Relaxed structures from a DFT study of interstitial Co at the Lomer edge dislocation in Ge (Fd-3m)

They can include metastable forms and reference structures, such as a clean host or a free molecule. Learned potentials proposed many of the starting structures, and made any amorphous part.

The defect in the dipole's cell (CoGe560, charge +1, net moment 1.3 μB), relaxed in r2SCAN:
561
Lattice="19.962 -20.1924 -2.0262 19.9653 20.1924 1.9898 0 0 16.0607" pbc="T T T"
Ge 32.657 -6.277 -0.055
Ge 34.812 -4.874 -0.114
Ge 33.342 -0.6 -0.069
Ge 20.079 -18.005 0.009
Ge 18.175 -16.551 -0.019
Ge 22.176 -16.571 -0.01
Ge 20.5 -12.256 -0.007
Ge 24.505 -12.264 -0.018
Ge 16.59 -12.206 -0.011
Ge 12.659 -12.091 -0.013
Ge 10.645 -10.769 -0.01
Ge 14.662 -10.765 -0.012
Ge 18.563 -10.789 -0.014
Ge 22.506 -10.81 -0.016
Ge 26.569 -10.846 -0.022
Ge 8.641 -6.78 -0.008
Ge 12.635 -6.778 -0.012
Ge 16.512 -6.611 -0.015
Ge 20.385 -6.489 -0.02
Ge 24.412 -6.453 -0.021
Ge 28.517 -6.343 -0.004
Ge 10.638 -5.481 -0.009
Ge 6.777 -5.272 -0.008
Ge 14.502 -5.269 -0.011
Ge 18.348 -5.055 -0.018
Ge 22.324 -5.031 -0.021
Ge 26.377 -4.961 -0.022
Ge 30.542 -4.826 -0.005
Ge 9.397 -1.317 -0.009
Ge 11.888 -1.317 -0.009
Ge 5.649 -0.822 -0.003
Ge 15.643 -0.823 -0.017
Ge 1.627 -0.741 0.003
Ge 19.675 -0.745 -0.019
Ge 23.717 -0.691 -0.022
Ge 27.817 -0.554 -0.021
Ge 37.57 -0.629 0.006
Ge 34.953 -3.477 1.944
Ge 19.693 -19.436 1.996
Ge 18.356 -15.132 1.99
Ge 22.346 -15.145 1.996
Ge 20.397 -13.697 1.989
Ge 24.432 -13.731 1.988
Ge 16.521 -13.58 1.994
Ge 10.64 -9.433 1.997
Ge 14.658 -9.426 1.995
Ge 18.559 -9.395 1.992
Ge 22.499 -9.361 1.989
Ge 26.559 -9.353 1.991
Ge 30.609 -9.327 1.971
Ge 8.627 -8.111 2.001
Ge 12.654 -8.107 1.997
Ge 16.586 -7.98 1.994
Ge 20.486 -7.915 1.989
Ge 24.497 -7.916 1.988
Ge 28.563 -7.846 1.993
Ge 10.64 -4.18 1.998
Ge 6.868 -3.91 2
Ge 14.413 -3.909 1.996
Ge 18.162 -3.638 1.988
Ge 22.146 -3.596 1.985
Ge 26.259 -3.494 1.982
Ge 30.593 -3.252 1.975
Ge 8.868 -2.604 1.998
Ge 12.412 -2.605 2
Ge 5.195 -2.22 2.003
Ge 16.09 -2.219 1.992
Ge 20.042 -2.152 1.989
Ge 24.064 -2.108 1.986
Ge 37.161 -2.094 1.972
Ge 28.231 -1.973 1.983
Ge 32.971 -1.971 1.973
Ge 8.281 1.971 2.002
Ge 13.011 1.969 1.994
Ge 4.117 2.117 2.008
Ge 17.178 2.111 1.99
Ge 21.2 2.155 1.987
Ge 25.154 2.219 1.985
Ge 36.058 2.211 1.955
Ge 28.84 2.593 1.973
Ge 32.39 2.596 1.982
Ge 10.645 3.242 1.997
Ge 6.312 3.498 2.002
Ge 14.981 3.494 1.993
Ge 19.096 3.6 1.99
Ge 23.082 3.64 1.989
Ge 26.839 3.9 1.98
Ge 34.39 3.905 1.975
Ge 30.614 4.168 1.978
Ge 8.62 7.829 1.999
Ge 12.669 7.83 1.993
Ge 16.748 7.923 1.989
Ge 20.759 7.92 1.986
Ge 24.663 7.975 1.981
Ge 28.598 8.094 1.977
Ge 10.642 9.337 1.995
Ge 14.679 9.349 1.988
Ge 18.748 9.373 1.986
Ge 22.691 9.395 1.983
Ge 26.593 9.417 1.982
Ge 24.732 13.577 1.984
Ge 20.857 13.702 1.986
Ge 16.801 13.773 1.967
Ge 22.898 15.134 1.985
Ge 18.912 15.159 1.989
Ge 20.056 -18.029 4.001
Ge 22.161 -16.585 3.996
Ge 18.173 -16.55 3.998
Ge 20.494 -12.264 3.992
Ge 24.503 -12.267 3.992
Ge 16.59 -12.208 4
Ge 12.657 -12.093 4.002
Ge 26.566 -10.852 3.992
Ge 10.645 -10.77 4.006
Ge 14.662 -10.768 4.002
Ge 18.562 -10.79 3.999
Ge 22.502 -10.816 3.992
Ge 8.642 -6.78 4.008
Ge 12.636 -6.777 4.004
Ge 16.515 -6.609 4
Ge 20.391 -6.487 3.994
Ge 24.424 -6.448 3.992
Ge 28.551 -6.312 3.988
Ge 32.659 -6.302 3.97
Ge 10.639 -5.481 4.006
Ge 6.777 -5.272 4.008
Ge 14.503 -5.269 4.004
Ge 18.352 -5.055 3.997
Ge 22.332 -5.03 3.993
Ge 26.396 -4.955 3.99
Ge 34.819 -4.948 3.954
Ge 30.601 -4.779 3.985
Ge 9.394 -1.316 4.005
Ge 11.886 -1.316 4.006
Ge 5.639 -0.823 4.011
Ge 15.643 -0.823 3.999
Ge 1.61 -0.744 4.014
Ge 19.678 -0.746 3.996
Ge 23.722 -0.691 3.993
Ge 37.5 -0.684 3.983
Ge 27.829 -0.556 3.989
Ge 33.385 -0.56 3.984
Ge 7.867 0.554 4.008
Ge 13.417 0.553 4.001
Ge 3.765 0.695 4.013
Ge 17.522 0.693 3.998
Ge 21.566 0.748 3.995
Ge 25.603 0.823 3.993
Ge 35.616 0.822 3.973
Ge 29.365 1.31 3.985
Ge 31.859 1.31 3.988
Ge 10.646 4.777 4.004
Ge 6.44 4.96 4.009
Ge 14.852 4.957 4
Ge 18.913 5.034 3.996
Ge 22.894 5.057 3.994
Ge 26.747 5.262 3.988
Ge 34.478 5.265 3.984
Ge 30.612 5.47 3.986
Ge 8.595 6.31 4.005
Ge 12.695 6.31 4
Ge 16.823 6.455 3.997
Ge 20.855 6.492 3.995
Ge 24.736 6.606 3.991
Ge 28.616 6.768 3.99
Ge 32.61 6.769 3.984
Ge 18.743 10.835 3.987
Ge 22.69 10.789 3.992
Ge 26.589 10.756 3.991
Ge 14.678 10.857 3.993
Ge 24.664 12.204 3.991
Ge 16.739 12.293 3.979
Ge 20.762 12.272 3.992
Ge 12.672 12.384 3.98
Ge 19.105 16.599 3.992
Ge 23.087 16.55 3.995
Ge 21.212 18.04 3.996
Ge 19.696 -19.436 6.007
Ge 18.373 -15.114 5.992
Ge 22.352 -15.14 5.993
Ge 20.409 -13.686 5.997
Ge 24.436 -13.73 5.995
Ge 16.524 -13.579 6.008
Ge 10.642 -9.433 6.012
Ge 14.661 -9.427 6.008
Ge 18.561 -9.396 6.005
Ge 22.5 -9.364 5.998
Ge 26.565 -9.347 5.994
Ge 30.606 -9.334 5.986
Ge 8.628 -8.111 6.016
Ge 12.656 -8.108 6.012
Ge 16.588 -7.981 6.008
Ge 20.488 -7.915 6.002
Ge 24.499 -7.917 5.997
Ge 28.573 -7.835 5.99
Ge 10.639 -4.179 6.013
Ge 6.866 -3.91 6.015
Ge 14.413 -3.908 6.011
Ge 18.163 -3.638 6.003
Ge 22.149 -3.596 6
Ge 26.265 -3.493 5.997
Ge 34.948 -3.494 5.97
Ge 30.601 -3.249 5.995
Ge 8.867 -2.604 6.013
Ge 12.412 -2.605 6.014
Ge 5.192 -2.221 6.018
Ge 16.09 -2.219 6.007
Ge 20.044 -2.153 6.004
Ge 24.067 -2.109 6.001
Ge 37.149 -2.109 5.983
Ge 28.237 -1.972 5.997
Ge 32.973 -1.975 5.995
Ge 8.278 1.97 6.015
Ge 13.011 1.969 6.008
Ge 4.112 2.114 6.019
Ge 17.179 2.111 6.005
Ge 21.201 2.155 6.002
Ge 25.156 2.218 6
Ge 36.062 2.218 5.985
Ge 28.839 2.597 5.995
Ge 32.387 2.596 5.995
Ge 10.644 3.241 6.011
Ge 6.308 3.497 6.015
Ge 14.982 3.494 6.008
Ge 19.096 3.6 6.005
Ge 23.083 3.64 6.003
Ge 26.839 3.902 5.997
Ge 34.387 3.906 5.993
Ge 30.614 4.17 5.997
Ge 8.623 7.831 6.01
Ge 12.671 7.83 6.006
Ge 16.749 7.924 6.003
Ge 20.757 7.922 6
Ge 24.664 7.973 6.001
Ge 28.598 8.093 6.001
Ge 10.648 9.341 6.004
Ge 14.681 9.35 6.001
Ge 18.747 9.378 5.997
Ge 22.692 9.394 6
Ge 26.594 9.416 6.002
Ge 24.733 13.577 5.999
Ge 16.826 13.744 5.996
Ge 20.858 13.7 6
Ge 22.898 15.132 6.001
Ge 18.918 15.161 5.997
Ge 20.099 -17.988 7.983
Ge 22.191 -16.56 8.001
Ge 18.211 -16.516 8
Ge 20.498 -12.262 8.007
Ge 24.504 -12.267 8.004
Ge 16.593 -12.209 8.015
Ge 12.661 -12.091 8.017
Ge 10.647 -10.77 8.021
Ge 14.665 -10.767 8.016
Ge 18.564 -10.79 8.013
Ge 22.504 -10.814 8.005
Ge 26.568 -10.848 8.001
Ge 8.641 -6.779 8.022
Ge 12.636 -6.777 8.018
Ge 16.515 -6.611 8.015
Ge 20.39 -6.489 8.009
Ge 24.42 -6.451 8.004
Ge 28.54 -6.325 7.995
Ge 32.651 -6.31 7.99
Ge 10.639 -5.481 8.021
Ge 6.777 -5.271 8.023
Ge 14.504 -5.27 8.018
Ge 18.351 -5.056 8.012
Ge 22.33 -5.031 8.008
Ge 26.391 -4.958 8.003
Ge 34.816 -4.955 7.977
Ge 30.581 -4.802 7.99
Ge 9.395 -1.316 8.02
Ge 11.886 -1.316 8.021
Ge 5.64 -0.823 8.026
Ge 15.644 -0.823 8.013
Ge 1.612 -0.745 8.027
Ge 19.678 -0.746 8.01
Ge 23.723 -0.692 8.007
Ge 37.499 -0.689 7.99
Ge 27.831 -0.556 8.004
Ge 33.365 -0.58 8.022
Ge 7.868 0.555 8.023
Ge 13.418 0.553 8.016
Ge 3.767 0.697 8.027
Ge 17.523 0.693 8.013
Ge 21.568 0.748 8.01
Ge 25.605 0.822 8.008
Ge 35.61 0.808 7.989
Ge 29.368 1.31 8.004
Ge 31.861 1.306 8
Ge 10.648 4.777 8.017
Ge 6.443 4.961 8.02
Ge 14.853 4.958 8.014
Ge 18.915 5.034 8.011
Ge 22.895 5.057 8.01
Ge 26.752 5.256 8.01
Ge 34.479 5.268 8
Ge 30.621 5.457 8.014
Ge 8.597 6.31 8.016
Ge 12.696 6.31 8.014
Ge 16.824 6.455 8.012
Ge 20.856 6.494 8.01
Ge 24.741 6.602 8.01
Ge 28.623 6.759 8.011
Ge 32.611 6.769 8
Ge 18.75 10.824 8.008
Ge 22.689 10.791 8.007
Ge 26.588 10.759 8.007
Ge 14.681 10.851 8.009
Ge 24.663 12.207 8.008
Ge 16.749 12.275 8.004
Ge 20.761 12.273 8.008
Ge 12.669 12.37 8.006
Ge 19.101 16.593 8.007
Ge 23.084 16.55 8.009
Ge 21.206 18.038 8.009
Ge 36.113 2.258 9.947
Ge 19.837 -19.334 10.027
Ge 18.381 -15.11 10.019
Ge 22.353 -15.14 10.018
Ge 20.413 -13.681 10.017
Ge 24.439 -13.728 10.014
Ge 16.528 -13.578 10.024
Ge 10.641 -9.432 10.027
Ge 14.661 -9.427 10.023
Ge 18.56 -9.397 10.021
Ge 22.498 -9.365 10.014
Ge 26.561 -9.349 10.009
Ge 30.593 -9.345 9.997
Ge 8.627 -8.11 10.03
Ge 12.656 -8.108 10.026
Ge 16.587 -7.981 10.023
Ge 20.486 -7.916 10.017
Ge 24.495 -7.918 10.012
Ge 28.566 -7.837 10.006
Ge 10.639 -4.18 10.028
Ge 6.866 -3.91 10.03
Ge 14.413 -3.909 10.025
Ge 18.161 -3.639 10.018
Ge 22.144 -3.597 10.014
Ge 26.253 -3.497 10.011
Ge 34.906 -3.502 9.996
Ge 30.556 -3.284 9.991
Ge 8.867 -2.603 10.028
Ge 12.412 -2.606 10.028
Ge 5.193 -2.219 10.034
Ge 16.089 -2.219 10.022
Ge 20.042 -2.153 10.019
Ge 24.062 -2.11 10.015
Ge 37.148 -2.094 10.004
Ge 28.222 -1.979 10.01
Ge 32.881 -2.04 10.001
Ge 8.285 1.972 10.029
Ge 13.013 1.969 10.023
Ge 4.126 2.119 10.031
Ge 17.18 2.111 10.02
Ge 21.204 2.155 10.017
Ge 25.162 2.216 10.016
Ge 28.858 2.58 10.026
Ge 32.416 2.565 10.018
Ge 10.648 3.242 10.025
Ge 6.318 3.501 10.028
Ge 14.983 3.495 10.023
Ge 19.099 3.6 10.02
Ge 23.088 3.638 10.018
Ge 26.854 3.891 10.018
Ge 34.398 3.905 10.008
Ge 30.639 4.146 10.022
Ge 8.619 7.826 10.023
Ge 12.669 7.828 10.021
Ge 16.748 7.922 10.02
Ge 20.758 7.92 10.018
Ge 24.663 7.975 10.014
Ge 28.598 8.096 10.013
Ge 10.64 9.331 10.017
Ge 14.679 9.347 10.018
Ge 18.748 9.374 10.019
Ge 22.69 9.395 10.015
Ge 26.593 9.418 10.016
Ge 24.731 13.579 10.015
Ge 16.823 13.74 10.013
Ge 20.856 13.701 10.017
Ge 22.896 15.134 10.017
Ge 18.914 15.159 10.013
Ge 37.753 -0.623 11.946
Ge 22.197 -16.559 12.035
Ge 20.499 -12.261 12.03
Ge 24.505 -12.266 12.023
Ge 16.594 -12.208 12.033
Ge 12.661 -12.091 12.032
Ge 10.647 -10.77 12.035
Ge 14.666 -10.767 12.032
Ge 18.564 -10.789 12.03
Ge 22.504 -10.813 12.024
Ge 26.568 -10.846 12.019
Ge 8.639 -6.779 12.037
Ge 12.635 -6.777 12.033
Ge 16.512 -6.611 12.03
Ge 20.385 -6.49 12.024
Ge 24.411 -6.454 12.019
Ge 28.527 -6.325 12.014
Ge 32.61 -6.327 11.996
Ge 10.637 -5.481 12.036
Ge 6.774 -5.271 12.037
Ge 14.502 -5.27 12.034
Ge 18.348 -5.056 12.027
Ge 22.323 -5.031 12.023
Ge 26.376 -4.96 12.02
Ge 34.746 -4.974 11.989
Ge 30.551 -4.792 12.025
Ge 9.401 -1.318 12.036
Ge 11.891 -1.319 12.036
Ge 5.661 -0.823 12.04
Ge 15.644 -0.823 12.028
Ge 1.657 -0.745 12.045
Ge 19.678 -0.745 12.025
Ge 23.723 -0.692 12.022
Ge 27.834 -0.56 12.021
Ge 7.881 0.557 12.038
Ge 13.419 0.553 12.031
Ge 3.798 0.703 12.042
Ge 17.523 0.694 12.028
Ge 21.568 0.747 12.025
Ge 25.61 0.818 12.023
Ge 35.862 0.967 12.006
Ge 31.938 1.248 12.024
Ge 29.418 1.277 12.021
Ge 10.648 4.777 12.033
Ge 6.445 4.962 12.037
Ge 14.853 4.957 12.03
Ge 18.915 5.033 12.027
Ge 22.897 5.055 12.024
Ge 26.751 5.26 12.019
Ge 34.487 5.266 12.016
Ge 30.624 5.465 12.018
Ge 8.598 6.312 12.034
Ge 12.696 6.31 12.03
Ge 16.824 6.454 12.028
Ge 20.858 6.491 12.026
Ge 24.739 6.604 12.022
Ge 28.623 6.762 12.02
Ge 32.617 6.77 12.014
Ge 18.743 10.828 12.027
Ge 22.688 10.79 12.022
Ge 26.587 10.76 12.022
Ge 14.672 10.851 12.026
Ge 24.661 12.207 12.022
Ge 16.738 12.28 12.026
Ge 20.758 12.271 12.022
Ge 12.646 12.355 12.018
Ge 19.095 16.597 12.021
Ge 23.082 16.553 12.026
Ge 21.205 18.045 12.026
Ge 20.099 -17.98 12.072
Ge 18.231 -16.483 12.055
Ge 33.254 -0.794 12.091
Co 35.517 -1.202 12.825
Ge 34.751 -3.399 13.898
Ge 22.356 -15.136 14.046
Ge 20.418 -13.673 14.047
Ge 24.44 -13.726 14.034
Ge 16.525 -13.575 14.044
Ge 10.641 -9.433 14.042
Ge 14.66 -9.427 14.039
Ge 18.56 -9.396 14.038
Ge 22.498 -9.364 14.033
Ge 26.562 -9.347 14.029
Ge 30.598 -9.336 14.023
Ge 8.627 -8.11 14.045
Ge 12.655 -8.108 14.042
Ge 16.587 -7.981 14.039
Ge 20.486 -7.915 14.034
Ge 24.495 -7.917 14.03
Ge 28.566 -7.834 14.028
Ge 10.64 -4.18 14.043
Ge 6.872 -3.911 14.045
Ge 14.412 -3.91 14.041
Ge 18.154 -3.639 14.033
Ge 22.125 -3.599 14.03
Ge 26.204 -3.503 14.029
Ge 8.871 -2.604 14.043
Ge 12.412 -2.606 14.045
Ge 5.204 -2.217 14.048
Ge 16.086 -2.219 14.037
Ge 20.031 -2.153 14.035
Ge 24.035 -2.113 14.032
Ge 28.151 -1.987 14.035
Ge 37.362 -1.979 14.024
Ge 8.287 1.972 14.047
Ge 13.013 1.969 14.039
Ge 17.18 2.111 14.035
Ge 21.205 2.155 14.031
Ge 25.164 2.216 14.029
Ge 36.157 2.291 14.046
Ge 28.86 2.586 14.01
Ge 32.42 2.573 14.023
Ge 10.648 3.243 14.042
Ge 6.321 3.502 14.047
Ge 14.983 3.495 14.038
Ge 19.099 3.599 14.035
Ge 23.09 3.637 14.033
Ge 26.855 3.893 14.022
Ge 34.409 3.905 14.025
Ge 30.643 4.152 14.018
Ge 8.621 7.829 14.043
Ge 12.668 7.829 14.038
Ge 16.748 7.922 14.035
Ge 20.759 7.919 14.032
Ge 24.663 7.976 14.028
Ge 28.599 8.096 14.025
Ge 10.641 9.337 14.039
Ge 14.678 9.347 14.035
Ge 18.748 9.372 14.033
Ge 22.69 9.395 14.03
Ge 26.593 9.418 14.029
Ge 24.727 13.579 14.029
Ge 20.849 13.699 14.031
Ge 16.791 13.752 14.035
Ge 22.891 15.134 14.032
Ge 18.899 15.152 14.015
Ge 19.74 -19.401 14.07
Ge 18.387 -15.095 14.064
Ge 30.408 -3.311 14.077
Ge 32.658 -2.089 14.07
Ge 4.131 2.119 14.053
Ge 13.418 0.553 16.047
Ge 17.521 0.693 16.044
Ge 21.564 0.748 16.041
Ge 25.599 0.823 16.041
Ge 35.629 0.811 15.99
Ge 29.369 1.305 16.025
Ge 31.864 1.307 16.038
Ge 10.648 4.778 16.05
Ge 14.852 4.957 16.045
Ge 18.915 5.034 16.042
Ge 22.897 5.055 16.039
Ge 26.753 5.257 16.029
Ge 34.482 5.269 16.03
Ge 30.623 5.462 16.024
Ge 12.696 6.311 16.046
Ge 16.824 6.454 16.043
Ge 20.857 6.491 16.041
Ge 24.74 6.602 16.035
Ge 28.624 6.761 16.031
Ge 32.614 6.771 16.03
Ge 18.745 10.827 16.039
Ge 22.687 10.792 16.037
Ge 26.587 10.76 16.036
Ge 14.674 10.855 16.041
Ge 24.662 12.207 16.037
Ge 16.742 12.28 16.038
Ge 20.757 12.273 16.039
Ge 12.655 12.369 16.042
Ge 19.144 16.564 16.028
Ge 23.099 16.553 16.039
Ge 21.226 18.045 16.044
Ge 7.873 0.556 16.055
Ge 3.779 0.7 16.059
Ge 6.445 4.963 16.056
Ge 8.598 6.312 16.051
